Relaxed point defects in Ti2Si (I4/mcm)

Each is one defect in a periodic cell, named by the atoms that it adds and removes. Nearby atoms may have rearranged, and its site needn't be the most stable one. Unless it was free, the lattice is the bulk crystal's, which may come from another functional.

Pd in place of one Ti atom (PdSi16Ti31, net moment 1.2 μB), relaxed in r2SCAN:
48
Lattice="0 0 9.8385 6.134 -6.134 -4.9193 6.134 6.134 4.9193" pbc="T T T"
Si 6.129 -6.125 -3.694
Ti 7.078 -4.022 -2.424
Si 3.065 -3.062 -1.229
Ti 5.18 -4.021 0
Ti 7.072 -2.129 0
Ti 4.015 -0.944 0
Ti 10.142 -0.943 0
Si 3.065 -3.062 1.229
Si 6.13 0.004 1.226
Ti 7.078 -4.022 2.424
Ti 5.179 -2.123 2.424
Ti 8.259 -0.942 2.423
Ti 2.113 -0.954 2.46
Ti 3.992 0.925 2.46
Ti 10.15 0.949 2.468
Ti 7.087 2.112 2.463
Si 6.129 -6.125 3.694
Si 3.076 -3.072 3.694
Si 9.189 -3.056 3.685
Si 0.005 -0.002 3.691
Si 6.145 -0.012 3.685
Si 3.071 3.063 3.693
Ti 5.207 -3.994 4.919
Pd 7.139 -2.062 4.919
Ti 4.023 -0.952 4.919
Ti 10.164 -0.935 4.919
Ti 2.123 0.948 4.919
Ti 8.266 0.963 4.919
Ti 5.192 2.085 4.919
Ti 7.072 4.011 4.919
Si 3.076 -3.072 6.145
Si 0.005 -0.002 6.148
Si 3.071 3.063 6.146
Si 9.189 -3.056 6.154
Si 6.145 -0.012 6.154
Ti 5.179 -2.123 7.415
Ti 2.113 -0.954 7.379
Ti 8.259 -0.942 7.415
Ti 3.992 0.925 7.379
Ti 10.15 0.949 7.371
Ti 7.087 2.112 7.375
Ti 5.179 4.02 7.383
Si 6.13 0.004 8.612
Ti 8.258 0.941 9.839
Ti 2.115 0.956 9.839
Ti 5.152 2.125 9.839
Ti 7.078 4.005 9.839
Ti 5.179 4.02 12.294

Pd in place of one Si atom (PdSi15Ti32), relaxed in r2SCAN:
48
Lattice="0 0 9.8385 6.134 -6.134 -4.9193 6.134 6.134 4.9193" pbc="T T T"
Ti 7.088 -3.979 -2.405
Si 3.078 -3.058 -1.228
Ti 10.122 -0.948 -0.052
Ti 5.196 -4.005 -0.011
Ti 7.089 -2.12 0.002
Ti 4.016 -0.936 0
Si 3.066 -3.058 1.232
Pd 0.002 0.002 1.231
Si 6.139 0.003 1.232
Ti 7.083 -4.005 2.473
Ti 5.19 -2.119 2.462
Ti 2.156 -0.947 2.515
Ti 8.262 -0.936 2.463
Ti 4.016 0.942 2.464
Ti 10.122 0.954 2.516
Ti 7.089 2.125 2.462
Si 9.201 -3.058 3.691
Si 0.005 0.003 3.693
Si 6.139 0.003 3.691
Si 3.078 3.064 3.691
Ti 5.19 -3.979 4.866
Ti 7.08 -2.119 4.919
Ti 4.017 -0.946 4.92
Ti 10.147 -0.94 4.91
Ti 2.131 0.947 4.909
Ti 8.262 0.953 4.92
Ti 5.199 2.125 4.919
Ti 7.089 3.984 4.867
Si 3.078 -3.069 6.151
Si 0.005 0.003 6.151
Si 6.139 0.003 6.151
Si 3.078 3.076 6.151
Ti 5.2 -2.12 7.383
Ti 2.131 -0.94 7.393
Ti 8.261 -0.946 7.381
Ti 10.148 0.947 7.393
Ti 4.017 0.952 7.382
Ti 7.08 2.125 7.383
Ti 5.19 3.984 7.435
Si 0.005 0.002 8.609
Si 6.139 0.002 8.611
Si 9.2 3.065 8.611
Ti 8.263 0.943 9.839
Ti 2.156 0.953 9.788
Ti 5.189 2.124 9.84
Ti 7.083 4.011 9.828
Si 3.067 3.064 11.07
Ti 5.196 4.011 12.311
